Relaxed structures from a DFT study of La in place of Hf paired with a vacancy of O at the 180° domain wall on (010) in polar orthorhombic (Pca21) HfO2

They can include metastable forms and reference structures, such as a clean host or a free molecule. Learned potentials proposed many of the starting structures, and made any amorphous part.

The defect with the wall at one place (Hf55LaO111, charge +1), relaxed in r2SCAN+rVV10:
167
Lattice="5.0433 5.2312 0 -5.0433 5.2312 0 0.0001 0.0002 35.0619" pbc="T T T"
O -1.261 1.363 0.25
O -3.782 6.474 0.25
O 1.261 6.475 0.249
O -1.26 6.595 0.249
Hf 0.038 2.792 1.166
Hf -2.483 5.046 1.166
Hf 2.56 5.046 1.166
Hf 0.038 8.024 1.166
O -3.129 3.275 2.122
O 1.914 3.275 2.121
O -0.607 4.563 2.121
O -0.608 9.794 2.122
O -0.597 1.948 2.902
O -3.119 5.89 2.902
O 1.924 5.89 2.902
O -0.597 7.179 2.902
Hf 0.055 0.173 3.844
Hf 0.054 5.404 3.844
Hf -2.467 7.665 3.844
Hf 2.576 7.665 3.844
O -1.215 3.855 4.794
O -3.736 3.983 4.794
O 1.307 3.983 4.794
O -1.215 9.086 4.794
O 1.315 1.37 5.23
O -1.207 6.468 5.23
O 3.836 6.468 5.23
O 1.314 6.601 5.23
Hf 0.052 2.787 6.153
Hf -2.47 5.051 6.153
Hf 2.574 5.05 6.153
Hf 0.052 8.018 6.153
O -3.124 3.28 7.122
O 1.919 3.28 7.122
O -0.603 4.558 7.122
O -0.603 9.789 7.123
O -0.602 1.952 7.903
O -3.124 5.886 7.903
O 1.92 5.886 7.903
O -0.602 7.183 7.903
Hf 0.041 0.177 8.831
Hf 0.041 5.409 8.83
Hf -2.481 7.66 8.83
Hf 2.563 7.66 8.831
O 1.266 3.862 9.774
O -1.256 3.975 9.773
O 3.787 3.975 9.776
O 1.265 9.094 9.774
O 1.294 1.367 10.235
O -1.227 6.471 10.234
O 3.816 6.47 10.235
O 1.295 6.599 10.234
Hf -0.011 2.792 11.124
Hf -2.531 5.046 11.122
Hf 2.509 5.047 11.124
Hf -0.011 8.021 11.122
O -1.885 3.28 12.109
O 3.161 3.283 12.113
O 0.634 4.559 12.106
O 0.642 9.785 12.112
O 0.609 1.949 12.885
O -1.916 5.887 12.883
O 3.127 5.892 12.885
O 0.607 7.182 12.885
Hf -0.05 0.173 13.796
Hf -0.053 5.403 13.802
Hf -2.572 7.665 13.802
Hf 2.464 7.67 13.799
O 1.226 3.849 14.779
O -1.3 3.988 14.787
O 3.75 3.997 14.789
O 1.214 9.08 14.808
O -1.324 1.381 15.204
O -3.848 6.447 15.218
O 1.197 6.46 15.215
O -1.319 6.616 15.204
Hf -0.054 2.77 16.112
Hf -2.571 5.046 16.129
Hf 2.481 5.066 16.108
Hf -0.054 8.014 16.123
O -1.877 3.296 17.14
O 3.152 3.319 17.124
O 0.662 4.522 17.113
O 0.684 9.73 17.238
O -1.889 5.926 17.83
O 0.594 1.919 17.864
O 3.117 5.931 17.878
O 0.604 7.183 17.875
Hf -0.053 5.373 18.741
Hf -2.634 7.681 18.76
Hf 2.424 7.676 18.819
Hf -0.109 0.17 18.853
O -1.346 4.011 19.722
O 1.169 3.802 19.803
O 3.697 3.963 19.782
O 1.157 6.427 20.146
O -1.353 6.596 20.129
O -3.869 6.389 20.238
O 3.684 6.639 20.217
O 1.154 9.09 20.164
Hf -2.425 5.107 21.081
Hf 2.396 5.069 21.146
Hf -0.165 7.854 21.129
Hf -0.102 2.819 21.184
O 0.534 4.664 22.081
O -1.916 3.413 22.18
O 3.341 3.5 22.246
O 0.757 2.038 22.766
O -1.892 6.006 22.813
O 2.935 6.035 22.794
O 0.59 7.433 22.908
La 4.994 5.253 23.714
Hf -0.041 5.416 23.915
Hf 2.499 7.697 23.94
Hf -2.554 7.697 23.953
O 1.184 3.874 24.79
O -1.296 4.037 24.827
O 3.664 3.919 24.965
O 1.282 8.989 24.99
O 1.228 6.44 25.216
O -1.264 6.591 25.234
O -1.308 1.396 25.254
O -3.745 6.547 25.3
Hf -0.025 2.774 26.239
Hf -2.562 5.065 26.267
Hf 2.473 5.066 26.272
Hf -0.048 7.995 26.292
O -1.844 3.307 27.218
O 0.654 4.545 27.193
O 0.647 9.785 27.224
O 3.176 3.304 27.265
O 0.656 1.931 27.949
O -1.84 5.928 27.939
O 3.191 5.924 27.94
O 0.693 7.137 27.939
Hf -0.026 0.171 28.941
Hf -0.019 5.393 28.939
Hf 2.513 7.68 28.935
Hf -2.551 7.671 28.954
O 1.23 3.848 29.875
O -1.287 3.999 29.878
O 3.755 4.001 29.887
O 1.235 9.073 29.872
O -1.284 1.381 30.297
O -3.807 6.462 30.303
O 1.24 6.465 30.293
O -1.278 6.602 30.296
Hf -0.03 2.788 31.261
Hf -2.551 5.05 31.259
Hf 2.491 5.055 31.259
Hf -0.027 8.019 31.255
O -1.893 3.276 32.203
O 3.147 3.275 32.201
O 0.627 4.562 32.202
O 0.63 9.791 32.203
O 0.639 1.946 32.979
O -1.882 5.892 32.978
O 3.164 5.893 32.977
O 0.641 7.176 32.976
Hf -0.008 0.176 33.935
Hf -0.009 5.408 33.935
Hf -2.531 7.662 33.934
Hf 2.512 7.662 33.936
O -1.232 3.86 34.852
O -3.754 3.978 34.853
O 1.289 3.979 34.852
O -1.232 9.091 34.852

The defect with the wall at one place (Hf55LaO111, charge +1), relaxed in r2SCAN+rVV10:
167
Lattice="5.0433 5.2312 0 -5.0433 5.2312 0 0.0001 0.0002 35.0619" pbc="T T T"
O -1.236 1.366 0.225
O -3.757 6.468 0.225
O 1.286 6.469 0.224
O -1.236 6.597 0.224
Hf 0.07 2.79 1.114
Hf -2.45 5.045 1.115
Hf 2.59 5.045 1.112
Hf 0.07 8.02 1.113
O -3.102 3.282 2.104
O 1.943 3.279 2.099
O -0.576 4.558 2.096
O -0.584 9.783 2.102
O -0.55 1.947 2.875
O -3.069 5.891 2.874
O 1.974 5.886 2.873
O -0.548 7.18 2.875
Hf 0.109 0.172 3.786
Hf 0.112 5.401 3.792
Hf -2.405 7.668 3.79
Hf 2.631 7.663 3.792
O -1.167 3.848 4.769
O -3.691 3.995 4.779
O 1.359 3.986 4.777
O -1.155 9.078 4.799
O -1.136 1.214 5.208
O -1.138 6.458 5.205
O -3.661 6.611 5.194
O 1.379 6.614 5.194
Hf 0.113 2.769 6.102
Hf 2.63 5.044 6.119
Hf -2.422 5.064 6.098
Hf 0.113 8.013 6.113
O -3.094 3.317 7.114
O 1.936 3.294 7.13
O -0.603 4.52 7.103
O -0.625 9.729 7.229
O 1.948 5.925 7.82
O -0.535 1.917 7.855
O -3.058 5.93 7.869
O -0.546 7.181 7.864
Hf 0.113 5.372 8.732
Hf -2.35 2.449 8.751
Hf -4.875 5.399 8.844
Hf -2.364 7.675 8.809
O 1.405 4.008 9.712
O -1.11 3.801 9.793
O -3.637 3.962 9.772
O -1.097 6.426 10.136
O 1.413 6.594 10.119
O -1.114 1.157 10.23
O -3.624 6.637 10.208
O -1.094 9.089 10.154
Hf -2.335 5.068 11.136
Hf 2.484 5.105 11.071
Hf 0.225 7.853 11.119
Hf 0.161 2.817 11.175
O -0.472 4.663 12.07
O 1.977 3.411 12.169
O -3.28 3.497 12.236
O -0.695 2.038 12.758
O -2.873 6.033 12.785
O 1.953 6.004 12.804
O -0.529 7.432 12.898
La -4.934 5.252 13.704
Hf 0.101 5.415 13.905
Hf -2.439 7.696 13.93
Hf 2.615 7.695 13.944
O -1.124 3.874 14.78
O 1.357 4.036 14.817
O -3.604 3.917 14.955
O -1.222 8.988 14.98
O -1.168 6.44 15.207
O -3.675 6.625 15.244
O 1.325 6.589 15.224
O -1.237 1.315 15.291
Hf 0.086 2.773 16.229
Hf -2.412 5.064 16.261
Hf 2.623 5.063 16.257
Hf 0.109 7.994 16.282
O 1.906 3.305 17.207
O -0.592 4.544 17.183
O -0.585 9.784 17.213
O -3.113 3.302 17.255
O -0.594 1.929 17.939
O -3.128 5.922 17.931
O 1.902 5.926 17.93
O -0.63 7.135 17.93
Hf 0.088 0.169 18.931
Hf 0.081 5.391 18.929
Hf -2.451 7.678 18.925
Hf 2.612 7.669 18.944
O -1.169 3.846 19.864
O -3.693 3.999 19.877
O 1.349 3.997 19.869
O -1.173 9.072 19.862
O -1.175 1.229 20.294
O -1.179 6.463 20.284
O -3.698 6.61 20.287
O 1.339 6.601 20.287
Hf 2.612 5.048 21.249
Hf -2.43 5.053 21.249
Hf 0.088 8.017 21.245
Hf 0.092 2.787 21.251
O -3.085 3.273 22.191
O 1.955 3.275 22.192
O -0.566 4.561 22.192
O -0.568 9.789 22.193
O -0.577 1.944 22.97
O -3.102 5.891 22.968
O 1.944 5.89 22.969
O -0.579 7.175 22.967
Hf 0.069 0.174 23.925
Hf 0.07 5.407 23.925
Hf -2.451 7.66 23.926
Hf 2.592 7.661 23.924
O 1.293 3.858 24.843
O -1.228 3.977 24.842
O 3.815 3.976 24.843
O 1.293 9.089 24.842
O -1.201 6.473 25.302
O 3.843 6.472 25.302
O -3.722 6.593 25.302
O 1.321 6.593 25.302
Hf 0.022 2.791 26.218
Hf -2.499 5.044 26.218
Hf 2.543 5.044 26.218
Hf 0.022 8.022 26.218
O -1.854 3.273 27.173
O -4.376 4.562 27.174
O 0.667 4.562 27.173
O -1.854 8.504 27.174
O 0.657 1.946 27.954
O -1.865 5.888 27.954
O 3.178 5.888 27.955
O 0.657 7.177 27.955
Hf 0.005 0.172 28.896
Hf 0.005 5.403 28.896
Hf -2.517 7.663 28.896
Hf 2.527 7.663 28.896
O 1.274 3.853 29.846
O -1.247 3.982 29.846
O 3.796 3.982 29.846
O 1.274 9.084 29.846
O -1.255 1.368 30.282
O -3.777 6.467 30.282
O 1.267 6.467 30.282
O -1.255 6.599 30.282
Hf 0.007 2.786 31.205
Hf -2.514 5.049 31.205
Hf 2.529 5.049 31.205
Hf 0.007 8.017 31.205
O -1.859 3.278 32.174
O -4.381 4.556 32.175
O 0.662 4.557 32.174
O -1.86 8.509 32.174
O 0.661 1.95 32.955
O -1.861 5.885 32.955
O 3.183 5.885 32.956
O 0.661 7.181 32.955
Hf 0.018 0.176 33.883
Hf 0.018 5.407 33.882
Hf -2.504 7.659 33.883
Hf 2.54 7.659 33.883
O -1.207 3.861 34.826
O -3.728 3.974 34.828
O 1.314 3.973 34.826
O -1.206 9.092 34.826

The defect with the wall at one place (Hf55LaO111, charge +1), relaxed in r2SCAN+rVV10:
167
Lattice="5.0433 5.2312 0 -5.0433 5.2312 0 0.0001 0.0002 35.0619" pbc="T T T"
O -1.278 1.366 0.238
O -3.799 6.473 0.238
O 1.244 6.473 0.238
O -1.278 6.597 0.238
Hf 0.023 2.792 1.141
Hf -2.498 5.046 1.141
Hf 2.545 5.047 1.141
Hf 0.023 8.023 1.141
O -3.145 3.277 2.111
O 1.898 3.278 2.11
O -0.624 4.561 2.111
O -0.624 9.793 2.11
O -0.607 1.95 2.891
O -3.129 5.888 2.891
O 1.915 5.888 2.891
O -0.607 7.182 2.891
Hf 0.044 0.174 3.819
Hf 0.045 5.406 3.818
Hf -2.477 7.665 3.818
Hf 2.566 7.664 3.819
O -1.229 3.855 4.785
O -3.75 3.983 4.784
O 1.292 3.983 4.784
O -1.229 9.087 4.782
O 1.308 1.371 5.219
O -1.214 6.467 5.218
O 3.829 6.468 5.219
O 1.308 6.603 5.22
Hf 0.043 2.787 6.13
Hf -2.48 5.053 6.128
Hf 2.562 5.052 6.13
Hf 0.039 8.018 6.128
O -3.143 3.288 7.119
O 1.91 3.282 7.111
O -0.616 4.556 7.112
O -0.616 9.788 7.109
O -0.611 1.955 7.892
O -3.13 5.886 7.892
O 1.915 5.887 7.895
O -0.607 7.185 7.891
Hf 0.036 0.179 8.801
Hf 0.034 5.409 8.809
Hf -2.486 7.658 8.811
Hf 2.552 7.665 8.809
O 1.263 3.862 9.757
O -1.262 3.971 9.764
O 3.787 3.979 9.764
O 1.251 9.1 9.784
O 1.288 1.36 10.229
O -1.23 6.469 10.221
O 3.813 6.467 10.219
O 1.289 6.604 10.228
Hf -0.024 2.776 11.097
Hf -2.539 5.04 11.111
Hf 2.51 5.054 11.093
Hf -0.02 8.025 11.108
O -1.886 3.275 12.103
O 3.145 3.295 12.087
O 0.652 4.546 12.074
O 0.671 9.751 12.196
O -1.905 5.906 12.84
O 0.581 1.935 12.872
O 3.106 5.914 12.882
O 0.592 7.202 12.882
Hf -0.043 5.377 13.728
Hf -2.623 7.675 13.747
Hf -0.096 0.171 13.84
Hf 2.436 7.667 13.804
O -1.333 3.998 14.698
O 1.182 3.81 14.78
O 3.708 3.954 14.758
O 1.171 6.432 15.135
O -1.336 6.589 15.118
O 1.163 9.099 15.138
O -1.345 1.396 15.209
O -3.853 6.395 15.229
Hf -2.41 5.101 16.063
Hf 2.405 5.066 16.128
Hf -0.151 7.857 16.107
Hf -0.089 2.817 16.163
O 0.532 4.666 17.057
O -1.912 3.404 17.156
O 3.344 3.493 17.222
O 0.755 2.044 17.754
O -1.899 5.997 17.801
O 2.93 6.026 17.784
O 0.591 7.435 17.891
La 5 5.254 18.696
Hf -0.036 5.415 18.896
Hf -2.55 7.696 18.935
Hf 2.503 7.695 18.921
O 1.189 3.876 19.771
O -1.291 4.036 19.808
O 3.668 3.918 19.945
O 1.287 8.989 19.971
O -1.304 1.395 20.236
O 1.232 6.441 20.198
O -1.259 6.589 20.215
O -3.741 6.548 20.283
Hf -0.022 2.774 21.22
Hf -2.558 5.064 21.248
Hf 2.477 5.065 21.252
Hf -0.044 7.995 21.273
O -1.84 3.307 22.2
O 3.18 3.304 22.247
O 0.658 4.544 22.175
O 0.651 9.783 22.206
O 0.657 1.93 22.929
O -1.839 5.928 22.92
O 3.192 5.925 22.92
O 0.694 7.135 22.92
Hf -0.027 0.169 23.922
Hf -0.02 5.391 23.92
Hf -2.552 7.671 23.934
Hf 2.512 7.68 23.916
O 1.228 3.843 24.862
O -1.289 4.003 24.865
O 3.753 4.005 24.874
O 1.232 9.069 24.858
O -1.285 1.386 25.275
O -3.808 6.455 25.281
O 1.24 6.458 25.272
O -1.279 6.608 25.274
Hf -0.029 2.785 26.245
Hf -2.55 5.053 26.244
Hf 2.493 5.058 26.244
Hf -0.026 8.016 26.24
O -1.871 3.292 27.206
O 3.17 3.29 27.206
O 0.65 4.546 27.206
O 0.653 9.775 27.207
O 0.654 1.927 27.944
O -1.867 5.911 27.942
O 3.178 5.912 27.942
O 0.656 7.157 27.941
Hf -0.026 0.168 28.919
Hf -0.027 5.4 28.919
Hf -2.548 7.67 28.918
Hf 2.494 7.669 28.92
O 1.233 3.847 29.864
O -1.289 3.991 29.864
O 3.754 3.992 29.864
O 1.233 9.078 29.865
O -1.29 1.373 30.29
O -3.812 6.465 30.29
O 1.231 6.465 30.289
O -1.29 6.604 30.289
Hf -0.034 2.788 31.232
Hf -2.556 5.051 31.232
Hf 2.488 5.051 31.232
Hf -0.034 8.019 31.233
O -1.901 3.278 32.19
O 3.142 3.278 32.19
O 0.62 4.561 32.189
O 0.62 9.792 32.19
O 0.624 1.949 32.968
O -1.898 5.89 32.968
O 3.145 5.89 32.968
O 0.624 7.18 32.968
Hf -0.024 0.177 33.91
Hf -0.023 5.408 33.91
Hf -2.545 7.662 33.91
Hf 2.498 7.662 33.91
O -1.249 3.862 34.841
O -3.771 3.977 34.841
O 1.272 3.977 34.841
O -1.249 9.093 34.841

The defect with the wall at one place (Hf55LaO111, charge +1), relaxed in r2SCAN+rVV10:
167
Lattice="5.0433 5.2312 0 -5.0433 5.2312 0 0.0001 0.0002 35.0619" pbc="T T T"
O -1.283 1.358 0.235
O -3.804 6.464 0.233
O 1.24 6.464 0.233
O -1.283 6.589 0.235
Hf 0.018 2.781 1.135
Hf -2.504 5.037 1.133
Hf 2.54 5.037 1.133
Hf 0.018 8.013 1.135
O 1.891 3.267 2.106
O -0.633 4.547 2.107
O 1.891 8.498 2.106
O -0.632 9.779 2.106
O -0.613 1.936 2.885
O -3.136 5.874 2.884
O 1.907 5.874 2.884
O -0.613 7.168 2.885
Hf 0.039 0.159 3.811
Hf 0.039 5.39 3.811
Hf -2.484 7.65 3.809
Hf 2.561 7.649 3.809
O -1.236 3.833 4.784
O -3.757 3.968 4.782
O 1.284 3.97 4.782
O -1.237 9.067 4.78
O 1.301 1.358 5.209
O -1.221 6.442 5.208
O 3.822 6.443 5.21
O 1.302 6.592 5.21
Hf 0.031 2.763 6.126
Hf -2.49 5.034 6.119
Hf 2.551 5.037 6.124
Hf 0.028 7.996 6.12
O 1.876 3.274 7.119
O -0.655 4.514 7.133
O 1.86 8.516 7.138
O -0.654 9.749 7.127
O -0.631 1.91 7.871
O -3.158 5.877 7.863
O 1.884 5.879 7.87
O -0.634 7.144 7.862
Hf 0.049 0.14 8.796
Hf 0.035 5.381 8.803
Hf -2.478 7.637 8.789
Hf 2.557 7.643 8.802
O -1.247 3.817 9.793
O -3.747 3.972 9.829
O 1.28 3.957 9.768
O -1.232 9.05 9.78
O -1.221 6.423 10.199
O 3.835 6.43 10.204
O -3.727 6.579 10.209
O 1.312 6.599 10.224
Hf 0.043 2.75 11.083
Hf -2.494 5.046 11.144
Hf 2.573 5.016 11.102
Hf 0.017 8.006 11.132
O 1.852 3.257 12.088
O -0.66 4.473 12.111
O -0.651 9.756 12.149
O 1.788 8.545 12.266
O 1.898 5.846 12.844
O -0.685 7.114 12.81
O -0.592 1.859 12.88
O -3.155 5.816 12.934
Hf 0.033 5.397 13.731
Hf 2.673 7.566 13.741
Hf -2.525 7.683 13.783
Hf 0.059 0.13 13.896
O 1.197 3.922 14.744
O 3.738 3.889 14.708
O -1.394 3.952 14.699
O -1.2 6.44 15.129
O 1.307 6.761 15.117
O 1.34 1.467 15.21
O 3.85 6.427 15.262
O 0.906 9.507 15.705
Hf -2.362 5.11 16.148
Hf 2.428 5.093 16.119
Hf -0.026 2.849 16.151
Hf -0.166 7.862 16.181
O 0.508 4.744 17.002
O -1.86 3.382 17.171
O 3.27 3.504 17.206
O 0.745 2.085 17.78
O -1.883 6.023 17.849
O 2.862 6.013 17.822
O 0.554 7.444 17.965
La 5.008 5.263 18.647
Hf -0.002 5.448 18.913
Hf 2.522 7.713 18.939
Hf -2.545 7.717 18.964
O 1.207 3.909 19.775
O -1.269 4.058 19.816
O 3.691 3.935 19.938
O 1.303 9.024 19.962
O -1.285 1.411 20.234
O 1.25 6.472 20.237
O -1.241 6.602 20.238
O -3.732 6.569 20.284
Hf -0.012 2.793 21.223
Hf -2.543 5.086 21.245
Hf 2.501 5.083 21.254
Hf -0.021 8.02 21.273
O -1.833 3.321 22.199
O 3.192 3.318 22.243
O -4.38 4.571 22.207
O 0.676 4.559 22.18
O 0.666 1.946 22.932
O -1.834 5.938 22.928
O 3.205 5.941 22.924
O 0.696 7.156 22.93
Hf -0.015 0.184 23.924
Hf -0.01 5.405 23.919
Hf -2.54 7.684 23.931
Hf 2.521 7.694 23.917
O 1.239 3.855 24.862
O -1.278 4.012 24.865
O 3.764 4.015 24.873
O 1.243 9.082 24.86
O -1.276 1.396 25.277
O -3.798 6.468 25.283
O 1.25 6.47 25.274
O -1.27 6.618 25.278
Hf -0.019 2.794 26.244
Hf -2.541 5.062 26.24
Hf 2.501 5.066 26.24
Hf -0.017 8.025 26.238
O -1.864 3.299 27.206
O 3.177 3.297 27.205
O -4.383 4.552 27.206
O 0.658 4.554 27.206
O 0.657 1.933 27.944
O -1.863 5.916 27.943
O 3.183 5.917 27.942
O 0.659 7.164 27.941
Hf -0.023 0.172 28.916
Hf -0.024 5.404 28.916
Hf -2.544 7.674 28.914
Hf 2.498 7.673 28.915
O 1.236 3.849 29.862
O -1.285 3.993 29.862
O 3.758 3.993 29.862
O 1.236 9.08 29.862
O -1.289 1.374 30.288
O -3.809 6.467 30.288
O 1.234 6.467 30.288
O -1.288 6.605 30.288
Hf -0.032 2.787 31.228
Hf 2.489 5.05 31.226
Hf -2.554 5.05 31.226
Hf -0.032 8.018 31.228
O -1.903 3.275 32.186
O 3.14 3.275 32.186
O 0.62 4.559 32.186
O 0.62 9.79 32.186
O 0.62 1.945 32.965
O -1.9 5.886 32.965
O 3.143 5.886 32.965
O 0.62 7.176 32.965
Hf -0.027 0.171 33.904
Hf -0.027 5.402 33.904
Hf -2.549 7.656 33.902
Hf 2.495 7.656 33.902
O -1.253 3.855 34.836
O -3.776 3.969 34.837
O 1.267 3.969 34.837
O -1.254 9.086 34.835

The defect with the wall at one place (Hf55LaO111, charge +1), relaxed in r2SCAN+rVV10:
167
Lattice="5.0433 5.2312 0 -5.0433 5.2312 0 0.0001 0.0002 35.0619" pbc="T T T"
O -1.231 1.366 0.235
O -3.753 6.473 0.235
O 1.29 6.473 0.235
O -1.231 6.598 0.235
Hf 0.07 2.792 1.138
Hf -2.451 5.047 1.137
Hf 2.592 5.047 1.138
Hf 0.07 8.024 1.138
O -3.099 3.279 2.109
O 1.944 3.279 2.109
O -0.578 4.56 2.109
O -0.578 9.791 2.109
O -0.558 1.949 2.886
O -3.079 5.889 2.886
O 1.964 5.889 2.886
O -0.558 7.18 2.886
Hf 0.098 0.173 3.815
Hf 0.097 5.404 3.814
Hf -2.424 7.665 3.814
Hf 2.62 7.665 3.814
O -1.175 3.85 4.786
O -3.696 3.987 4.788
O 1.346 3.987 4.785
O -1.174 9.082 4.786
O -1.16 1.228 5.213
O -1.16 6.461 5.212
O -3.681 6.609 5.212
O 1.362 6.609 5.211
Hf 0.093 2.783 6.128
Hf -2.428 5.055 6.129
Hf 2.612 5.054 6.127
Hf 0.093 8.013 6.127
O -3.114 3.302 7.138
O 1.932 3.299 7.133
O -0.587 4.539 7.131
O -0.596 9.764 7.137
O -0.57 1.934 7.87
O -3.089 5.907 7.869
O 1.954 5.902 7.868
O -0.568 7.166 7.87
Hf 0.109 0.17 8.8
Hf 0.112 5.398 8.806
Hf -2.405 7.672 8.803
Hf 2.63 7.667 8.806
O -1.167 3.842 9.79
O -3.691 4.002 9.799
O 1.359 3.992 9.797
O -1.155 9.073 9.818
O -1.134 1.21 10.22
O -1.136 6.454 10.215
O -3.658 6.615 10.205
O 1.381 6.619 10.206
Hf 0.113 2.767 11.12
Hf 2.63 5.045 11.136
Hf -2.422 5.066 11.115
Hf 0.113 8.012 11.129
O -3.097 3.318 12.131
O 1.935 3.293 12.144
O -0.605 4.519 12.12
O -0.627 9.729 12.245
O 1.94 5.925 12.835
O -0.542 1.917 12.874
O -3.067 5.929 12.886
O -0.555 7.18 12.877
Hf 0.103 5.375 13.747
Hf -2.375 7.672 13.825
Hf 2.682 7.679 13.767
Hf 0.157 0.166 13.864
O 1.394 4.004 14.717
O -1.123 3.804 14.804
O -3.648 3.957 14.787
O 1.399 6.594 15.136
O -1.108 6.432 15.152
O -3.635 6.628 15.23
O -1.101 9.093 15.165
O 3.917 6.39 15.255
Hf -2.341 5.065 16.147
Hf 2.468 5.098 16.083
Hf 0.213 7.855 16.137
Hf 0.149 2.818 16.186
O -0.463 4.673 17.063
O 1.979 3.394 17.155
O -3.288 3.502 17.248
O -0.696 2.061 17.789
O -2.848 6.026 17.814
O 1.939 5.988 17.821
O -0.528 7.444 17.932
La -4.928 5.26 18.71
Hf 0.041 5.423 18.919
Hf -2.467 7.711 18.939
Hf 2.578 7.659 18.957
O 1.23 3.884 19.78
O -1.255 4.019 19.785
O 3.728 3.931 19.921
O 1.345 8.971 19.986
O -1.214 6.493 20.245
O 1.277 6.525 20.237
O -1.272 1.329 20.297
O -3.706 6.605 20.265
Hf 0.009 2.781 21.22
Hf -2.51 5.054 21.252
Hf 2.527 5.066 21.255
Hf -0.007 7.995 21.274
O -1.816 3.308 22.198
O -4.378 4.566 22.191
O 0.673 4.561 22.166
O -1.849 8.526 22.224
O 0.68 1.938 22.93
O -1.824 5.921 22.936
O 3.2 5.913 22.949
O 0.705 7.156 22.942
Hf 0.006 0.174 23.922
Hf 0.014 5.396 23.921
Hf -2.518 7.672 23.933
Hf 2.544 7.68 23.924
O 1.264 3.85 24.858
O -1.252 4.002 24.864
O 3.79 4 24.868
O 1.269 9.078 24.857
O -1.246 1.387 25.282
O -3.771 6.463 25.28
O 1.277 6.464 25.278
O -1.243 6.609 25.278
Hf 0.01 2.789 26.245
Hf -2.513 5.057 26.242
Hf 2.532 5.06 26.242
Hf 0.011 8.018 26.238
O -1.834 3.295 27.205
O -4.355 4.549 27.203
O 0.688 4.55 27.204
O -1.836 8.524 27.203
O 0.692 1.931 27.943
O -1.83 5.912 27.943
O 3.215 5.913 27.942
O 0.692 7.162 27.942
Hf 0.014 0.171 28.918
Hf 0.013 5.404 28.918
Hf -2.508 7.672 28.917
Hf 2.534 7.671 28.918
O 1.274 3.85 29.862
O -1.247 3.993 29.862
O 3.796 3.993 29.862
O 1.274 9.081 29.862
O -1.249 1.375 30.288
O -3.77 6.467 30.288
O 1.273 6.468 30.288
O -1.249 6.606 30.288
Hf 0.008 2.789 31.23
Hf -2.513 5.053 31.23
Hf 2.53 5.053 31.23
Hf 0.008 8.021 31.231
O -1.858 3.28 32.187
O -4.38 4.562 32.187
O 0.664 4.562 32.187
O -1.858 8.511 32.187
O 0.668 1.95 32.965
O -1.853 5.891 32.965
O 3.19 5.891 32.965
O 0.668 7.181 32.965
Hf 0.022 0.178 33.907
Hf 0.022 5.409 33.907
Hf -2.5 7.662 33.907
Hf 2.544 7.662 33.907
O -1.203 3.862 34.838
O -3.725 3.978 34.838
O 1.319 3.978 34.838
O -1.203 9.094 34.838
